Relaxed crystal structures

AuBr (P42/ncm), relaxed in rev-vdW-DF2:
{"group": "P4_2/ncm", "origin": 2, "cell": {"a": 4.197, "c": 12.587}, "sites": [["Au", "4c", 0, 0, 0.5], ["Br", "4e", 0.25, 0.25, 0.1595]]}

KAuTe (P63/mmc), relaxed in rev-vdW-DF2:
{"group": "P6_3/mmc", "cell": {"a": 4.731, "c": 9.583}, "sites": [["K", "2a", 0, 0, 0], ["Au", "2d", "1/3", "2/3", 0.75], ["Te", "2c", "1/3", "2/3", 0.25]]}

NaAuTe (Cmcm), relaxed in rev-vdW-DF2:
{"group": "Cmcm", "cell": {"a": 6.133, "b": 7.647, "c": 7.529}, "sites": [["Au", "4a", 0, 0, 0], ["Te", "4c", 0, 0.2376, 0.25], ["Na", "4c", 0, 0.6654, 0.25]]}

YAuTe2 (C2/m), relaxed in rev-vdW-DF2:
{"group": "C2/m", "cell": {"a": 8.056, "b": 4.346, "c": 7.307, "beta": 93.25}, "sites": [["Y", "2a", 0, 0, 0], ["Au", "2d", 0, 0.5, 0.5], ["Te", "4i", 0.691, 0, 0.226]]}

KAuTe2 (C2/m), relaxed in rev-vdW-DF2:
{"group": "C2/m", "cell": {"a": 7.707, "b": 6.481, "c": 6.318, "beta": 120.04}, "sites": [["K", "2a", 0, 0, 0], ["Au", "2d", 0, 0.5, 0.5], ["Te", "4i", 0.6734, 0, 0.2351]]}

NaAuTe (Pmma), relaxed in rev-vdW-DF2:
{"group": "Pmma", "cell": {"a": 8.151, "b": 4.708, "c": 4.646}, "sites": [["Na", "2e", 0.25, 0, 0.1681], ["Au", "2b", 0, 0.5, 0], ["Te", "2f", 0.25, 0.5, 0.6443]]}

KAuTe (Pmma), relaxed in rev-vdW-DF2:
{"group": "Pmma", "cell": {"a": 7.946, "b": 5.166, "c": 5.215}, "sites": [["K", "2e", 0.25, 0, 0.2121], ["Au", "2b", 0, 0.5, 0], ["Te", "2f", 0.25, 0.5, 0.6746]]}

KAuTe (Cmcm), relaxed in rev-vdW-DF2:
{"group": "Cmcm", "cell": {"a": 6.836, "b": 8.344, "c": 7.29}, "sites": [["Au", "4a", 0, 0, 0], ["Te", "4c", 0, 0.2245, 0.25], ["K", "4c", 0, 0.6513, 0.25]]}

AuTeI (P21/c), relaxed in vdW-DF-cx:
{"group": "P2_1/c", "cell": {"a": 9.026, "b": 6.409, "c": 7.122, "beta": 109.95}, "sites": [["Au", "4e", 0.8746, 0.2515, 0.0302], ["Te", "4e", 0.1453, 0.0622, 0.2239], ["I", "4e", 0.6199, 0.4501, 0.7744]]}

TlAuTe (Pmma), relaxed in rev-vdW-DF2:
{"group": "Pmma", "cell": {"a": 6.364, "b": 4.632, "c": 6.263}, "sites": [["Tl", "2e", 0.25, 0, 0.2586], ["Au", "2b", 0, 0.5, 0], ["Te", "2f", 0.25, 0.5, 0.6644]]}
